Relaxed structures from a DFT study of an adlayer of CH3 on Si-terminated HfSi(210) (axes b < c < a)

They can include metastable forms and reference structures, such as a clean host or a free molecule. Learned potentials proposed many of the starting structures, and made any amorphous part.

A slab (CH3Hf24Si24), relaxed in rev-vdW-DF2 with the first 20 atoms held:
52
Lattice="11.48 0 0 -4.7718 9.3161 0 0 0 22.5" pbc="T T F"
Si 0.788 1.233 6
Si 4.815 4.577 6
Si -1.598 5.891 6
Si 2.429 9.235 6
Hf 9.566 1.217 6.156
Hf 3.223 2.393 6.156
Hf 7.18 5.875 6.156
Hf 0.837 7.051 6.156
Hf 6.514 2.595 6.669
Hf 0.172 3.771 6.669
Hf 4.129 7.253 6.669
Hf -2.214 8.428 6.669
Si 4.923 0.411 6.825
Si 8.95 3.754 6.825
Si 2.537 5.069 6.825
Si 6.564 8.412 6.825
Si 2.329 3.303 8.543
Si 7.395 4.618 8.543
Si -0.057 7.961 8.543
Si 5.009 9.276 8.543
Hf 4.69 4.615 8.737
Hf 0.74 1.113 8.761
Hf -1.642 5.769 8.755
Hf 2.306 9.268 8.764
Hf 4.032 1.347 9.236
Hf 1.646 5.999 9.229
Hf 6.797 7.141 9.244
Hf 9.182 2.484 9.254
Si 0.078 3.76 9.348
Si -2.306 8.424 9.347
Si 6.46 2.529 9.358
Si 4.081 7.177 9.431
Hf 2.239 3.347 11.175
Hf 7.397 4.539 11.185
Hf -0.136 8.009 11.174
Hf 4.996 9.201 11.192
Si 4.954 3.326 11.31
Si -2.521 6.751 11.343
Si -0.141 2.085 11.366
Si 2.577 7.986 11.363
Hf 1.606 0.104 11.622
Hf 6.751 1.248 11.628
Hf -0.798 4.753 11.617
Hf 4.355 5.876 11.94
Si 1.564 5.879 12.025
Si 6.698 7.23 12.034
Si 4.003 1.215 12.055
Si 9.047 2.546 12.069
C 4.351 5.722 14.173
H 3.617 4.998 14.562
H 5.342 5.447 14.571
H 4.095 6.711 14.6

A slab (CH3Hf24Si24), relaxed in rev-vdW-DF2 with the first 20 atoms held:
52
Lattice="11.48 0 0 -4.7718 9.3161 0 0 0 22.5" pbc="T T F"
Si 0.788 1.233 6
Si 4.815 4.577 6
Si -1.598 5.891 6
Si 2.429 9.235 6
Hf 9.566 1.217 6.156
Hf 3.223 2.393 6.156
Hf 7.18 5.875 6.156
Hf 0.837 7.051 6.156
Hf 6.514 2.595 6.669
Hf 0.172 3.771 6.669
Hf 4.129 7.253 6.669
Hf -2.214 8.428 6.669
Si 4.923 0.411 6.825
Si 8.95 3.754 6.825
Si 2.537 5.069 6.825
Si 6.564 8.412 6.825
Si 2.329 3.303 8.543
Si 7.395 4.618 8.543
Si -0.057 7.961 8.543
Si 5.009 9.276 8.543
Hf 4.685 4.605 8.745
Hf 0.736 1.102 8.76
Hf -1.643 5.76 8.772
Hf 2.298 9.271 8.75
Hf 4.023 1.334 9.238
Hf 9.174 2.484 9.254
Hf 1.662 5.987 9.273
Hf 6.795 7.143 9.252
Si 4.07 7.182 9.346
Si -2.306 8.405 9.349
Si 6.447 2.527 9.352
Si 0.081 3.75 9.361
Hf 2.227 3.277 11.166
Hf 7.345 4.519 11.193
Hf -0.168 7.98 11.183
Hf 4.965 9.176 11.182
Si 2.535 8 11.261
Si -0.17 2.053 11.356
Si 4.924 3.326 11.357
Si -2.551 6.714 11.376
Hf 1.574 0.061 11.626
Hf 6.718 1.239 11.62
Hf -0.825 4.707 11.64
Hf 4.318 5.904 11.632
Si 3.971 1.169 12.049
Si 9.01 2.533 12.067
Si 1.57 5.817 12.143
Si 6.624 7.182 12.07
H 3.802 5.894 13.786
C 2.672 5.96 13.781
H 2.454 6.914 14.28
H 2.367 5.124 14.427

A slab (CH3Hf24Si24), relaxed in rev-vdW-DF2 with the first 20 atoms held:
52
Lattice="11.48 0 0 -4.7718 9.3161 0 0 0 22.5" pbc="T T F"
Si 0.788 1.233 6
Si 4.815 4.577 6
Si -1.598 5.891 6
Si 2.429 9.235 6
Hf 9.566 1.217 6.156
Hf 3.223 2.393 6.156
Hf 7.18 5.875 6.156
Hf 0.837 7.051 6.156
Hf 6.514 2.595 6.669
Hf 0.172 3.771 6.669
Hf 4.129 7.253 6.669
Hf -2.214 8.428 6.669
Si 4.923 0.411 6.825
Si 8.95 3.754 6.825
Si 2.537 5.069 6.825
Si 6.564 8.412 6.825
Si 2.329 3.303 8.543
Si 7.395 4.618 8.543
Si -0.057 7.961 8.543
Si 5.009 9.276 8.543
Hf 2.304 9.273 8.737
Hf 0.744 1.111 8.755
Hf 4.692 4.61 8.764
Hf -1.646 5.771 8.761
Hf 4.031 1.341 9.228
Hf 9.182 2.483 9.244
Hf 1.646 6.005 9.236
Si 0.079 3.766 9.347
Hf 6.796 7.142 9.254
Si -2.308 8.418 9.348
Si 6.467 2.519 9.431
Si 4.074 7.187 9.358
Hf 2.25 3.35 11.174
Hf 7.382 4.543 11.192
Hf -0.147 8.005 11.175
Hf 5.011 9.197 11.186
Si -0.135 2.093 11.342
Si 2.568 7.984 11.31
Si 4.962 3.327 11.362
Si -2.528 6.743 11.366
Hf 1.587 0.095 11.617
Hf -0.78 4.762 11.622
Hf 4.365 5.906 11.628
Hf 6.741 1.218 11.939
Si 3.95 1.221 12.025
Si 9.083 2.571 12.034
Si 1.617 5.872 12.055
Si 6.661 7.203 12.069
C 6.732 1.061 14.173
H 6.012 0.321 14.557
H 7.728 0.806 14.574
H 6.453 2.044 14.601

A slab (CH3Hf24Si24), relaxed in rev-vdW-DF2 with the first 20 atoms held:
52
Lattice="11.48 0 0 -4.7718 9.3161 0 0 0 22.5" pbc="T T F"
Si 0.788 1.233 6
Si 4.815 4.577 6
Si -1.598 5.891 6
Si 2.429 9.235 6
Hf 9.566 1.217 6.156
Hf 3.223 2.393 6.156
Hf 7.18 5.875 6.156
Hf 0.837 7.051 6.156
Hf 6.514 2.595 6.669
Hf 0.172 3.771 6.669
Hf 4.129 7.253 6.669
Hf -2.214 8.428 6.669
Si 4.923 0.411 6.825
Si 8.95 3.754 6.825
Si 2.537 5.069 6.825
Si 6.564 8.412 6.825
Si 2.329 3.303 8.543
Si 7.395 4.618 8.543
Si -0.057 7.961 8.543
Si 5.009 9.276 8.543
Hf 4.683 4.624 8.747
Hf 0.739 1.107 8.769
Hf -1.649 5.761 8.763
Hf 2.297 9.284 8.754
Hf 4.03 1.334 9.245
Hf 9.183 2.485 9.249
Hf 1.635 5.997 9.237
Hf 6.782 7.128 9.264
Si 6.45 2.54 9.353
Si 0.078 3.757 9.351
Si 4.052 7.194 9.352
Si -2.317 8.412 9.355
Hf 2.243 3.348 11.181
Hf 7.363 4.547 11.193
Hf -0.135 8.005 11.184
Hf 4.959 9.209 11.193
Si 4.943 3.321 11.299
Si -2.501 6.746 11.341
Si -0.147 2.085 11.359
Si 2.563 7.986 11.351
Hf 1.622 0.116 11.63
Hf 6.749 1.254 11.617
Hf -0.784 4.751 11.626
Hf 4.362 5.914 11.628
Si 6.65 7.309 12.019
Si 4.01 1.2 12.064
Si 9.035 2.567 12.058
Si 1.618 5.854 12.06
H 7.022 4.845 13.394
C 6.409 5.795 13.365
H 5.376 5.492 13.686
H 6.791 6.349 14.237

A slab (CH3Hf24Si24), relaxed in rev-vdW-DF2 with the first 20 atoms held:
52
Lattice="11.48 0 0 -4.7718 9.3161 0 0 0 22.5" pbc="T T F"
Si 0.788 1.233 6
Si 4.815 4.577 6
Si -1.598 5.891 6
Si 2.429 9.235 6
Hf 9.566 1.217 6.156
Hf 3.223 2.393 6.156
Hf 7.18 5.875 6.156
Hf 0.837 7.051 6.156
Hf 6.514 2.595 6.669
Hf 0.172 3.771 6.669
Hf 4.129 7.253 6.669
Hf -2.214 8.428 6.669
Si 4.923 0.411 6.825
Si 8.95 3.754 6.825
Si 2.537 5.069 6.825
Si 6.564 8.412 6.825
Si 2.329 3.303 8.543
Si 7.395 4.618 8.543
Si -0.057 7.961 8.543
Si 5.009 9.276 8.543
Hf 2.3 9.266 8.743
Hf 0.737 1.112 8.761
Hf 4.68 4.617 8.751
Hf -1.65 5.769 8.755
Hf 4.02 1.329 9.215
Hf 1.648 6.01 9.22
Si 6.463 2.508 9.329
Hf 9.192 2.494 9.258
Hf 6.784 7.139 9.252
Si -2.323 8.418 9.345
Si 0.089 3.773 9.358
Si 4.074 7.185 9.396
Si 5.031 3.252 11.184
Hf 7.394 4.531 11.181
Hf -0.159 8.03 11.156
Hf 5.004 9.213 11.2
Hf 2.293 3.426 11.287
Si -2.543 6.753 11.348
Si 2.588 7.995 11.347
Si -0.114 2.107 11.375
Hf 1.594 0.093 11.624
Hf 6.76 1.236 11.616
Hf -0.816 4.76 11.618
Hf 4.301 5.82 11.705
Si 4.014 1.204 12.038
Si 1.48 5.975 11.965
Si 9.045 2.546 12.067
Si 6.624 7.194 12.065
C 3.536 4.326 13.413
H 2.605 3.796 13.713
H 4.376 3.756 13.836
H 3.446 5.292 13.969

A slab (C2H6Hf24Si24), relaxed in rev-vdW-DF2 with the first 20 atoms held:
56
Lattice="11.48 0 0 -4.7718 9.3161 0 0 0 22.5" pbc="T T F"
Si 0.788 1.233 6
Si 4.815 4.577 6
Si -1.598 5.891 6
Si 2.429 9.235 6
Hf 9.566 1.217 6.156
Hf 3.223 2.393 6.156
Hf 7.18 5.875 6.156
Hf 0.837 7.051 6.156
Hf 6.514 2.595 6.669
Hf 0.172 3.771 6.669
Hf 4.129 7.253 6.669
Hf -2.214 8.428 6.669
Si 4.923 0.411 6.825
Si 8.95 3.754 6.825
Si 2.537 5.069 6.825
Si 6.564 8.412 6.825
Si 2.329 3.303 8.543
Si 7.395 4.618 8.543
Si -0.057 7.961 8.543
Si 5.009 9.276 8.543
Hf 4.698 4.607 8.747
Hf 2.312 9.265 8.747
Hf 0.745 1.115 8.752
Hf -1.641 5.773 8.752
Hf 4.035 1.35 9.225
Hf 9.19 2.481 9.246
Hf 1.65 6.008 9.225
Hf 6.804 7.139 9.246
Si 0.079 3.769 9.341
Si -2.307 8.427 9.341
Si 6.478 2.518 9.43
Si 4.093 7.176 9.43
Hf 2.252 3.365 11.168
Hf 7.411 4.551 11.19
Hf -0.134 8.024 11.168
Hf 5.026 9.209 11.19
Si -0.124 2.103 11.347
Si 4.971 3.337 11.318
Si -2.51 6.761 11.347
Si 2.585 7.995 11.319
Hf 1.604 0.11 11.609
Hf -0.782 4.768 11.609
Hf 6.751 1.229 11.945
Hf 4.365 5.887 11.945
Si 3.96 1.246 12.023
Si 9.097 2.571 12.034
Si 1.574 5.904 12.023
Si 6.711 7.229 12.034
C 6.728 1.089 14.177
C 4.341 5.746 14.176
H 6.015 0.341 14.558
H 7.722 0.851 14.592
H 6.43 2.071 14.593
H 3.621 5.005 14.558
H 5.333 5.497 14.589
H 4.054 6.73 14.594

A slab (C2H6Hf24Si24), relaxed in rev-vdW-DF2 with the first 20 atoms held:
56
Lattice="11.48 0 0 -4.7718 9.3161 0 0 0 22.5" pbc="T T F"
Si 0.788 1.233 6
Si 4.815 4.577 6
Si -1.598 5.891 6
Si 2.429 9.235 6
Hf 9.566 1.217 6.156
Hf 3.223 2.393 6.156
Hf 7.18 5.875 6.156
Hf 0.837 7.051 6.156
Hf 6.514 2.595 6.669
Hf 0.172 3.771 6.669
Hf 4.129 7.253 6.669
Hf -2.214 8.428 6.669
Si 4.923 0.411 6.825
Si 8.95 3.754 6.825
Si 2.537 5.069 6.825
Si 6.564 8.412 6.825
Si 2.329 3.303 8.543
Si 7.395 4.618 8.543
Si -0.057 7.961 8.543
Si 5.009 9.276 8.543
Hf 0.735 1.118 8.748
Hf 4.69 4.61 8.737
Hf -1.647 5.763 8.754
Hf 2.307 9.261 8.758
Hf 4.048 1.356 9.242
Hf 9.199 2.481 9.232
Hf 1.641 5.997 9.234
Hf 6.789 7.145 9.217
Si -2.313 8.448 9.319
Si 6.48 2.525 9.36
Si 0.082 3.771 9.385
Si 4.079 7.161 9.424
Hf 2.271 3.356 11.185
Si -2.526 6.863 11.175
Hf -0.112 8.029 11.166
Hf 5.026 9.167 11.168
Si 4.996 3.333 11.306
Hf 7.503 4.528 11.291
Si -0.112 2.098 11.353
Si 2.595 7.97 11.355
Hf 1.615 0.124 11.611
Hf 6.751 1.226 11.617
Hf -0.888 4.753 11.698
Hf 4.372 5.876 11.936
Si 9.082 2.373 11.978
Si 1.542 5.867 12.034
Si 6.728 7.241 12.014
Si 4.013 1.224 12.06
C -2.56 5.028 13.399
H 7.952 4.574 13.713
H -2.537 6.046 13.813
H -1.818 4.402 13.956
C 4.403 5.71 14.171
H 3.686 4.97 14.563
H 5.398 5.469 14.583
H 4.114 6.696 14.584

A slab (C2H6Hf24Si24), relaxed in rev-vdW-DF2 with the first 20 atoms held:
56
Lattice="11.48 0 0 -4.7718 9.3161 0 0 0 22.5" pbc="T T F"
Si 0.788 1.233 6
Si 4.815 4.577 6
Si -1.598 5.891 6
Si 2.429 9.235 6
Hf 9.566 1.217 6.156
Hf 3.223 2.393 6.156
Hf 7.18 5.875 6.156
Hf 0.837 7.051 6.156
Hf 6.514 2.595 6.669
Hf 0.172 3.771 6.669
Hf 4.129 7.253 6.669
Hf -2.214 8.428 6.669
Si 4.923 0.411 6.825
Si 8.95 3.754 6.825
Si 2.537 5.069 6.825
Si 6.564 8.412 6.825
Si 2.329 3.303 8.543
Si 7.395 4.618 8.543
Si -0.057 7.961 8.543
Si 5.009 9.276 8.543
Hf 4.698 4.607 8.747
Hf 2.312 9.265 8.747
Hf 0.745 1.115 8.752
Hf -1.641 5.773 8.752
Hf 4.035 1.35 9.225
Hf 9.19 2.482 9.246
Hf 1.65 6.008 9.225
Hf 6.804 7.139 9.246
Si 0.079 3.769 9.341
Si -2.307 8.427 9.341
Si 6.479 2.518 9.43
Si 4.093 7.176 9.43
Hf 2.252 3.365 11.168
Hf 7.411 4.551 11.19
Hf -0.134 8.024 11.168
Hf 5.025 9.209 11.191
Si -0.125 2.103 11.347
Si 4.97 3.335 11.317
Si -2.511 6.761 11.347
Si 2.584 7.994 11.318
Hf 1.603 0.111 11.609
Hf -0.782 4.769 11.609
Hf 6.751 1.228 11.944
Hf 4.365 5.885 11.944
Si 3.959 1.246 12.023
Si 9.096 2.571 12.034
Si 1.573 5.904 12.024
Si 6.71 7.229 12.034
C 6.733 1.09 14.175
C 4.351 5.737 14.175
H 6.016 0.346 14.56
H 7.728 0.844 14.585
H 6.444 2.073 14.595
H 3.633 4.995 14.558
H 5.345 5.487 14.582
H 4.065 6.72 14.599

A slab (C2H6Hf24Si24), relaxed in rev-vdW-DF2 with the first 20 atoms held:
56
Lattice="11.48 0 0 -4.7718 9.3161 0 0 0 22.5" pbc="T T F"
Si 0.788 1.233 6
Si 4.815 4.577 6
Si -1.598 5.891 6
Si 2.429 9.235 6
Hf 9.566 1.217 6.156
Hf 3.223 2.393 6.156
Hf 7.18 5.875 6.156
Hf 0.837 7.051 6.156
Hf 6.514 2.595 6.669
Hf 0.172 3.771 6.669
Hf 4.129 7.253 6.669
Hf -2.214 8.428 6.669
Si 4.923 0.411 6.825
Si 8.95 3.754 6.825
Si 2.537 5.069 6.825
Si 6.564 8.412 6.825
Si 2.329 3.303 8.543
Si 7.395 4.618 8.543
Si -0.057 7.961 8.543
Si 5.009 9.276 8.543
Hf -1.648 5.777 8.745
Hf 2.31 9.277 8.732
Hf 0.743 1.121 8.765
Hf 4.695 4.608 8.763
Hf 4.035 1.348 9.231
Hf 9.19 2.481 9.225
Hf 1.649 6.013 9.231
Hf 6.809 7.144 9.25
Si 4.085 7.184 9.349
Si -2.303 8.43 9.35
Si 6.47 2.52 9.428
Si 0.079 3.792 9.419
Hf 2.27 3.362 11.18
Hf 7.396 4.539 11.185
Hf -0.122 8.03 11.173
Hf 5.032 9.201 11.176
Si -0.117 2.104 11.347
Si -2.519 6.751 11.319
Si 2.594 7.991 11.296
Si 4.976 3.335 11.367
Hf 1.599 0.103 11.622
Hf 4.389 5.915 11.623
Hf 6.743 1.212 11.931
Hf -0.798 4.777 11.934
Si 3.958 1.236 12.028
Si 9.084 2.517 11.993
Si 1.665 5.904 12.027
Si 6.689 7.201 12.065
C 6.738 1.057 14.165
C -0.928 4.881 14.165
H 5.988 0.351 14.556
H 7.724 0.757 14.558
H 6.509 2.052 14.595
H -0.272 4.095 14.589
H -1.943 4.703 14.556
H -0.574 5.846 14.567

A slab (C4H12Hf24Si24), relaxed in rev-vdW-DF2 with the first 20 atoms held:
64
Lattice="11.48 0 0 -4.7718 9.3161 0 0 0 22.5" pbc="T T F"
Si 0.788 1.233 6
Si 4.815 4.577 6
Si -1.598 5.891 6
Si 2.429 9.235 6
Hf 9.566 1.217 6.156
Hf 3.223 2.393 6.156
Hf 7.18 5.875 6.156
Hf 0.837 7.051 6.156
Hf 6.514 2.595 6.669
Hf 0.172 3.771 6.669
Hf 4.129 7.253 6.669
Hf -2.214 8.428 6.669
Si 4.923 0.411 6.825
Si 8.95 3.754 6.825
Si 2.537 5.069 6.825
Si 6.564 8.412 6.825
Si 2.329 3.303 8.543
Si 7.395 4.618 8.543
Si -0.057 7.961 8.543
Si 5.009 9.276 8.543
Hf 0.737 1.132 8.719
Hf 4.703 4.609 8.737
Hf 2.313 9.257 8.744
Hf -1.651 5.78 8.764
Hf 4.057 1.369 9.222
Hf 9.22 2.478 9.222
Hf 1.647 6.012 9.235
Hf 6.801 7.144 9.202
Si 6.51 2.519 9.426
Si 0.087 3.792 9.38
Si 4.093 7.161 9.419
Si -2.309 8.479 9.386
Hf 2.3 3.392 11.176
Si -2.506 6.882 11.201
Hf -0.102 8.048 11.167
Hf 5.057 9.166 11.158
Si -0.087 2.109 11.283
Si 5.031 3.35 11.289
Hf 7.527 4.541 11.281
Si 2.608 7.981 11.319
Hf -0.874 4.769 11.695
Hf 1.597 0.13 11.929
Hf 6.766 1.216 11.937
Si 9.149 2.383 11.945
Hf 4.377 5.88 11.931
Si 4.008 1.29 11.992
Si 1.55 5.9 12.038
Si 6.727 7.188 11.975
C -2.565 5.02 13.388
H 7.965 4.528 13.699
H -2.574 6.033 13.818
H -1.804 4.413 13.94
C 1.526 0.173 14.169
C 6.726 1.125 14.174
C 4.4 5.73 14.163
H 5.996 0.399 14.568
H 7.715 0.873 14.593
H 1.892 1.125 14.589
H 6.442 2.117 14.577
H 3.709 4.965 14.553
H 5.401 5.527 14.582
H 4.072 6.705 14.576
H -2.591 8.691 14.569
H -4.259 9.306 14.564

A slab (C4H12Hf24Si24), relaxed in rev-vdW-DF2 with the first 20 atoms held:
64
Lattice="11.48 0 0 -4.7718 9.3161 0 0 0 22.5" pbc="T T F"
Si 0.788 1.233 6
Si 4.815 4.577 6
Si -1.598 5.891 6
Si 2.429 9.235 6
Hf 9.566 1.217 6.156
Hf 3.223 2.393 6.156
Hf 7.18 5.875 6.156
Hf 0.837 7.051 6.156
Hf 6.514 2.595 6.669
Hf 0.172 3.771 6.669
Hf 4.129 7.253 6.669
Hf -2.214 8.428 6.669
Si 4.923 0.411 6.825
Si 8.95 3.754 6.825
Si 2.537 5.069 6.825
Si 6.564 8.412 6.825
Si 2.329 3.303 8.543
Si 7.395 4.618 8.543
Si -0.057 7.961 8.543
Si 5.009 9.276 8.543
Hf 0.747 1.119 8.732
Hf 4.699 4.615 8.739
Hf -1.646 5.786 8.756
Hf 2.312 9.268 8.755
Hf 4.027 1.351 9.22
Hf 1.656 6.016 9.231
Hf 6.804 7.137 9.228
Hf 9.203 2.504 9.277
Si 0.085 3.788 9.332
Si 6.483 2.517 9.416
Si 4.087 7.18 9.42
Si -2.309 8.447 9.416
Si -0.102 2.073 11.217
Hf 2.263 3.384 11.164
Hf 7.391 4.567 11.157
Hf -0.129 8.024 11.174
Hf 5.034 9.183 11.182
Si 4.974 3.34 11.298
Si 2.585 7.992 11.328
Si -2.497 6.75 11.351
Hf -0.772 4.747 11.625
Hf 1.568 0.114 11.929
Hf 6.743 1.238 11.921
Hf 4.35 5.879 11.925
Si 3.997 1.264 12.002
Si 1.558 5.911 12.04
Si 6.697 7.166 11.995
Si 9.107 2.542 12.104
C -1.673 3.34 13.761
H -1.131 4.331 13.787
C 1.405 0.288 14.16
C 6.908 1.226 14.159
C 4.32 5.741 14.164
H -0.988 2.635 14.253
H 8.929 3.512 14.402
H 6.292 0.367 14.49
H 1.703 1.282 14.537
H 0.402 0.058 14.555
H 7.9 1.111 14.622
H 6.438 2.134 14.584
H 3.578 5.029 14.559
H 5.308 5.457 14.565
H 4.076 6.736 14.584
H -2.667 8.872 14.609

A slab (C4H12Hf24Si24), relaxed in rev-vdW-DF2 with the first 20 atoms held:
64
Lattice="11.48 0 0 -4.7718 9.3161 0 0 0 22.5" pbc="T T F"
Si 0.788 1.233 6
Si 4.815 4.577 6
Si -1.598 5.891 6
Si 2.429 9.235 6
Hf 9.566 1.217 6.156
Hf 3.223 2.393 6.156
Hf 7.18 5.875 6.156
Hf 0.837 7.051 6.156
Hf 6.514 2.595 6.669
Hf 0.172 3.771 6.669
Hf 4.129 7.253 6.669
Hf -2.214 8.428 6.669
Si 4.923 0.411 6.825
Si 8.95 3.754 6.825
Si 2.537 5.069 6.825
Si 6.564 8.412 6.825
Si 2.329 3.303 8.543
Si 7.395 4.618 8.543
Si -0.057 7.961 8.543
Si 5.009 9.276 8.543
Hf 0.747 1.119 8.733
Hf 4.699 4.615 8.739
Hf -1.646 5.786 8.756
Hf 2.312 9.268 8.755
Hf 4.027 1.352 9.22
Hf 1.656 6.015 9.231
Hf 6.804 7.136 9.228
Hf 9.204 2.504 9.277
Si 0.085 3.788 9.333
Si 6.483 2.517 9.416
Si 4.087 7.18 9.42
Si -2.309 8.447 9.416
Si -0.102 2.073 11.218
Hf 2.263 3.383 11.164
Hf 7.391 4.567 11.157
Hf -0.129 8.024 11.174
Hf 5.034 9.183 11.182
Si 4.974 3.339 11.297
Si 2.585 7.992 11.327
Si -2.497 6.75 11.351
Hf -0.772 4.747 11.625
Hf 1.569 0.113 11.929
Hf 6.743 1.238 11.923
Hf 4.351 5.879 11.924
Si 3.997 1.264 12.002
Si 1.559 5.911 12.04
Si 6.697 7.166 11.995
Si 9.107 2.542 12.104
C -1.673 3.341 13.761
H -1.13 4.332 13.785
C 1.411 0.282 14.161
C 6.908 1.219 14.161
C 4.323 5.736 14.162
H -0.988 2.636 14.252
H 8.93 3.514 14.401
H 6.298 0.354 14.489
H 1.724 1.268 14.543
H 0.404 0.064 14.555
H 7.901 1.109 14.623
H 6.432 2.121 14.589
H 3.586 5.016 14.554
H 5.313 5.457 14.563
H 4.071 6.727 14.588
H -2.672 8.853 14.605

A slab (C4H12Hf24Si24), relaxed in rev-vdW-DF2 with the first 20 atoms held:
64
Lattice="11.48 0 0 -4.7718 9.3161 0 0 0 22.5" pbc="T T F"
Si 0.788 1.233 6
Si 4.815 4.577 6
Si -1.598 5.891 6
Si 2.429 9.235 6
Hf 9.566 1.217 6.156
Hf 3.223 2.393 6.156
Hf 7.18 5.875 6.156
Hf 0.837 7.051 6.156
Hf 6.514 2.595 6.669
Hf 0.172 3.771 6.669
Hf 4.129 7.253 6.669
Hf -2.214 8.428 6.669
Si 4.923 0.411 6.825
Si 8.95 3.754 6.825
Si 2.537 5.069 6.825
Si 6.564 8.412 6.825
Si 2.329 3.303 8.543
Si 7.395 4.618 8.543
Si -0.057 7.961 8.543
Si 5.009 9.276 8.543
Hf 4.701 4.604 8.713
Hf -1.646 5.789 8.741
Hf 0.731 1.132 8.753
Hf 2.306 9.268 8.754
Hf 4.044 1.377 9.212
Hf 9.19 2.48 9.239
Hf 1.648 6.005 9.196
Hf 6.833 7.15 9.229
Si 6.479 2.523 9.382
Si 0.068 3.8 9.414
Si 4.111 7.157 9.389
Si -2.287 8.476 9.426
Hf 2.257 3.414 11.157
Hf 7.443 4.556 11.178
Si 2.693 7.928 11.197
Hf 5.044 9.199 11.174
Si -0.128 2.115 11.316
Si 5.004 3.358 11.279
Si -2.47 6.788 11.296
Hf -0.049 8.123 11.276
Hf 6.706 1.17 11.694
Hf 1.579 0.128 11.937
Si 3.917 1.381 11.941
Hf -0.802 4.776 11.936
Hf 4.385 5.883 11.928
Si 9.038 2.477 12.034
Si 1.629 5.928 11.971
Si 6.731 7.167 11.992
C 1.156 8.974 13.393
H 0.207 8.475 13.695
H 1.978 8.381 13.821
H 5.867 0.625 13.951
C 1.463 0.178 14.172
C -0.887 4.867 14.168
C 4.371 5.782 14.167
H 3.65 5.042 14.549
H 0.45 0 14.567
H 1.825 1.135 14.585
H -0.304 4.015 14.573
H -1.913 4.77 14.56
H 5.362 5.545 14.589
H -0.448 5.786 14.592
H 4.074 6.766 14.579
H -2.659 8.695 14.581

A slab (C6H18Hf24Si24), relaxed in rev-vdW-DF2 with the first 20 atoms held:
72
Lattice="11.48 0 0 -4.7718 9.3161 0 0 0 22.5" pbc="T T F"
Si 0.788 1.233 6
Si 4.815 4.577 6
Si -1.598 5.891 6
Si 2.429 9.235 6
Hf 9.566 1.217 6.156
Hf 3.223 2.393 6.156
Hf 7.18 5.875 6.156
Hf 0.837 7.051 6.156
Hf 6.514 2.595 6.669
Hf 0.172 3.771 6.669
Hf 4.129 7.253 6.669
Hf -2.214 8.428 6.669
Si 4.923 0.411 6.825
Si 8.95 3.754 6.825
Si 2.537 5.069 6.825
Si 6.564 8.412 6.825
Si 2.329 3.303 8.543
Si 7.395 4.618 8.543
Si -0.057 7.961 8.543
Si 5.009 9.276 8.543
Hf 0.739 1.124 8.732
Hf 4.702 4.635 8.683
Hf -1.651 5.782 8.757
Hf 2.303 9.281 8.763
Hf 4.038 1.373 9.196
Hf 1.652 6.013 9.194
Hf 6.828 7.151 9.225
Hf 9.186 2.459 9.266
Si 6.478 2.517 9.392
Si 0.059 3.796 9.401
Si 4.107 7.174 9.387
Si -2.288 8.464 9.417
Si 4.918 3.402 11.124
Hf 2.259 3.467 11.144
Si -0.022 2.106 11.248
Si 2.677 7.971 11.2
Hf 5.074 9.193 11.157
Hf 7.408 4.511 11.282
Si -2.475 6.774 11.308
Hf -0.065 8.143 11.26
Hf 6.711 1.3 11.802
Hf 1.613 0.113 11.925
Si 3.922 1.425 11.925
Hf -0.756 4.798 11.891
Hf 4.379 5.912 11.903
Si 9.227 2.533 11.983
Si 1.632 5.973 11.982
Si 6.727 7.172 11.98
H 9.748 0.209 13.355
C 9.14 1.155 13.408
C 6.896 3.213 13.406
H 6.759 4.331 13.405
C 1.082 9.053 13.451
H 0.198 8.371 13.552
H 8.143 0.857 13.787
H 5.914 2.9 13.812
H 1.921 8.482 13.884
H 5.574 0.551 14.149
C -0.867 4.651 14.143
C 1.457 0.208 14.166
H 9.617 1.69 14.249
H 7.659 3.031 14.176
C 4.338 5.812 14.155
H 1.7 1.214 14.55
H -0.139 3.907 14.522
H 3.735 4.961 14.515
H 3.85 6.727 14.545
H -1.852 4.406 14.574
H -0.563 5.627 14.565
H 5.331 5.752 14.63
H -2.553 8.832 14.579
H -4.283 9.22 14.596

A slab (C6H18Hf24Si24), relaxed in rev-vdW-DF2 with the first 20 atoms held:
72
Lattice="11.48 0 0 -4.7718 9.3161 0 0 0 22.5" pbc="T T F"
Si 0.788 1.233 6
Si 4.815 4.577 6
Si -1.598 5.891 6
Si 2.429 9.235 6
Hf 9.566 1.217 6.156
Hf 3.223 2.393 6.156
Hf 7.18 5.875 6.156
Hf 0.837 7.051 6.156
Hf 6.514 2.595 6.669
Hf 0.172 3.771 6.669
Hf 4.129 7.253 6.669
Hf -2.214 8.428 6.669
Si 4.923 0.411 6.825
Si 8.95 3.754 6.825
Si 2.537 5.069 6.825
Si 6.564 8.412 6.825
Si 2.329 3.303 8.543
Si 7.395 4.618 8.543
Si -0.057 7.961 8.543
Si 5.009 9.276 8.543
Hf 0.738 1.106 8.747
Hf 4.7 4.617 8.737
Hf 2.312 9.275 8.735
Hf -1.646 5.776 8.752
Hf 1.626 5.987 9.22
Hf 6.796 7.138 9.217
Hf 4.043 1.344 9.26
Hf 9.19 2.49 9.279
Si 0.071 3.762 9.34
Si 6.481 2.517 9.395
Si 4.074 7.17 9.399
Si -2.309 8.446 9.409
Hf -0.136 7.97 11.146
Si -0.134 2.065 11.239
Hf 2.242 3.325 11.168
Si 4.955 3.345 11.232
Hf 7.355 4.598 11.166
Si 2.544 7.927 11.176
Hf 4.911 9.215 11.234
Si -2.54 6.758 11.319
Hf -0.778 4.771 11.633
Hf 6.815 1.202 11.732
Hf 1.572 0.107 11.899
Hf 4.355 5.881 11.869
Si 1.643 5.801 11.984
Si 6.654 7.213 12.01
Si 4.055 1.187 12.137
Si 9.041 2.703 12.065
H 0.059 7.65 13.324
C 0.382 6.562 13.353
C 8.273 0.282 13.462
H 4.514 9.101 13.481
H -0.515 6.004 13.707
C 4.95 1.515 13.848
C -1.608 3.148 13.78
H -0.801 3.929 13.786
H 6.069 1.605 13.873
H 2.837 8.812 13.864
C 4.201 5.81 14.14
C 1.59 0.314 14.155
H 8.373 1.064 14.233
H -1.089 2.271 14.194
H 1.076 6.548 14.212
H 4.6 2.47 14.265
H 0.557 0.208 14.533
H 4.699 0.693 14.535
H 9.094 3.499 14.473
H 5.069 5.197 14.457
H 1.999 1.25 14.571
H 3.305 5.36 14.598
H 4.347 6.806 14.595
H -2.601 8.795 14.595
